Relaxed structures: Pm-3m FeCo(110) on Pnma SrZrO3(001)

4 cells of FeCo(110) on 1 of SrZrO3(001), with [001] along [100]; the film is strained by +3.0% and +2.6% in the plane and −3.1% along its normal. The learned potential PET-MAD placed the film on the substrate, for up to three pairs of terminations. DFT then relaxed up to 6 Å on each side of the interface, with the rest of the substrate held and the rest of the film rigid, and the same atoms of each slab alone.

The strained slab of Pm-3m FeCo(110) alone (24 Co and 24 Fe atoms), relaxed in r2SCAN+rVV10:
48
Lattice="5.8258 0 0 0 8.203 0 0 0 23.04" pbc="T T F"
Fe 2.663 3.465 6.62
Fe 5.576 3.465 6.62
Fe 2.663 7.567 6.62
Fe 5.576 7.567 6.62
Co 1.207 1.414 6.661
Co 4.12 1.414 6.661
Co 1.207 5.515 6.661
Co 4.12 5.515 6.661
Fe 2.663 1.409 8.539
Fe 5.576 1.409 8.539
Fe 2.663 5.51 8.539
Fe 5.576 5.51 8.539
Co 1.207 3.459 8.566
Co 4.12 3.459 8.566
Co 1.207 7.561 8.566
Co 4.12 7.561 8.566
Co 1.207 1.416 10.528
Co 4.12 1.416 10.528
Fe 2.663 3.466 10.529
Fe 5.576 3.466 10.529
Co 1.207 5.518 10.528
Co 4.12 5.518 10.528
Fe 2.663 7.568 10.529
Fe 5.576 7.568 10.529
Fe 2.663 1.413 12.489
Fe 5.576 1.413 12.489
Co 1.207 3.463 12.489
Co 4.12 3.463 12.489
Fe 2.663 5.514 12.489
Fe 5.576 5.514 12.489
Co 1.207 7.565 12.489
Co 4.12 7.565 12.489
Co 1.207 1.413 14.428
Co 4.12 1.413 14.428
Fe 2.663 3.463 14.428
Fe 5.576 3.463 14.428
Co 1.207 5.514 14.428
Co 4.12 5.514 14.428
Fe 2.663 7.565 14.428
Fe 5.576 7.565 14.428
Fe 2.663 1.413 16.366
Fe 5.576 1.413 16.366
Co 1.207 3.463 16.366
Co 4.12 3.463 16.366
Fe 2.663 5.514 16.366
Fe 5.576 5.514 16.366
Co 1.207 7.565 16.366
Co 4.12 7.565 16.366

The interface (24 Co, 24 Fe, 42 O, 14 Sr and 14 Zr atoms), relaxed in r2SCAN+rVV10:
118
Lattice="5.8258 0 0 0 8.203 0 0 0 44.8" pbc="T T F"
O 3.853 0.058 7.037
O 1.856 3.995 7.161
O 0.119 6.17 7.713
Sr 2.794 6.202 7.995
Sr 2.951 2.092 8.087
Zr 5.497 8.143 8.062
Zr 0.204 4.144 8.151
O 5.69 2.047 8.275
O 4.084 4.371 9.237
O 1.447 8.005 9.501
O 4.395 7.757 9.627
O 1.12 4.295 9.897
O 2.854 2.05 10.592
Sr 0.147 2.05 10.986
Zr 2.958 4.105 10.978
Sr 5.743 6.191 10.992
Zr 2.89 8.201 10.991
O 2.907 6.142 11.412
O 4.588 0.313 12.222
O 4.588 3.789 12.222
O 1.675 0.313 12.658
O 1.675 3.789 12.658
O 0.107 6.152 13.465
Zr 0 0 13.886
Sr 3.091 2.051 13.85
Zr 0 4.102 13.886
Sr 2.735 6.152 13.921
O 5.718 2.051 14.306
O 4.151 4.414 15.113
O 4.151 7.89 15.113
O 1.238 4.414 15.55
O 1.238 7.89 15.55
O 2.806 2.051 16.356
Sr 5.648 6.152 16.741
Zr 2.913 0 16.777
Sr 0.178 2.051 16.812
Zr 2.913 4.102 16.777
O 3.02 6.152 17.197
O 4.588 0.313 18.004
O 4.588 3.789 18.004
O 1.675 0.313 18.441
O 1.675 3.789 18.441
O 0.107 6.152 19.247
Sr 3.091 2.051 19.632
Zr 0 0 19.668
Zr 0 4.102 19.668
Sr 2.735 6.152 19.703
O 5.718 2.051 20.088
O 4.151 4.414 20.895
O 4.151 7.89 20.895
O 1.246 7.984 21.295
O 1.217 4.273 21.355
O 3.086 2.049 22.283
Zr 2.929 4.117 22.541
Zr 2.91 8.181 22.527
Sr 5.794 6.157 22.611
Sr 0.085 2.073 22.671
O 2.749 6.147 22.791
O 4.598 4.173 23.815
O 4.375 8.109 24.045
O 1.529 0.328 24.061
O 1.738 3.839 24.277
O 0.348 6.159 25.119
Sr 3.04 2.011 25.289
O 5.537 2.055 25.286
Sr 2.943 6.145 25.259
Zr 0.028 4.061 25.494
Zr 0.118 8.178 25.507
O 4.279 4.623 26.729
O 1.597 0.593 26.834
Fe 0.003 1.379 28.12
Fe 0.012 5.487 28.109
Fe 2.933 1.305 28.224
Co 4.355 3.311 28.246
Fe 2.941 5.415 28.191
Co 1.502 7.401 28.249
Co 4.42 7.543 28.247
Co 1.45 3.452 28.257
Fe 0.013 3.391 30.127
Fe 2.928 3.385 30.141
Co 1.471 5.446 30.144
Co 4.391 5.443 30.146
Fe 0.027 7.491 30.129
Fe 2.938 7.483 30.142
Co 1.47 1.339 30.159
Co 4.396 1.345 30.153
Fe 0.017 1.333 32.116
Fe 2.935 1.333 32.114
Co 1.472 3.385 32.12
Co 4.388 3.39 32.12
Fe 0.021 5.434 32.11
Fe 2.929 5.433 32.111
Co 1.477 7.49 32.12
Co 4.391 7.485 32.121
Co 1.476 1.336 34.076
Co 4.388 1.336 34.076
Fe 0.019 3.386 34.076
Fe 2.932 3.386 34.076
Co 1.476 5.437 34.076
Co 4.388 5.437 34.076
Fe 0.019 7.488 34.076
Fe 2.932 7.488 34.076
Fe 0.019 1.336 36.014
Fe 2.932 1.336 36.014
Co 1.476 3.386 36.014
Co 4.388 3.386 36.014
Fe 0.019 5.437 36.014
Fe 2.932 5.437 36.014
Co 1.476 7.488 36.014
Co 4.388 7.488 36.014
Co 1.476 1.336 37.953
Co 4.388 1.336 37.953
Fe 0.019 3.386 37.953
Fe 2.932 3.386 37.953
Co 1.476 5.437 37.953
Co 4.388 5.437 37.953
Fe 0.019 7.488 37.953
Fe 2.932 7.488 37.953
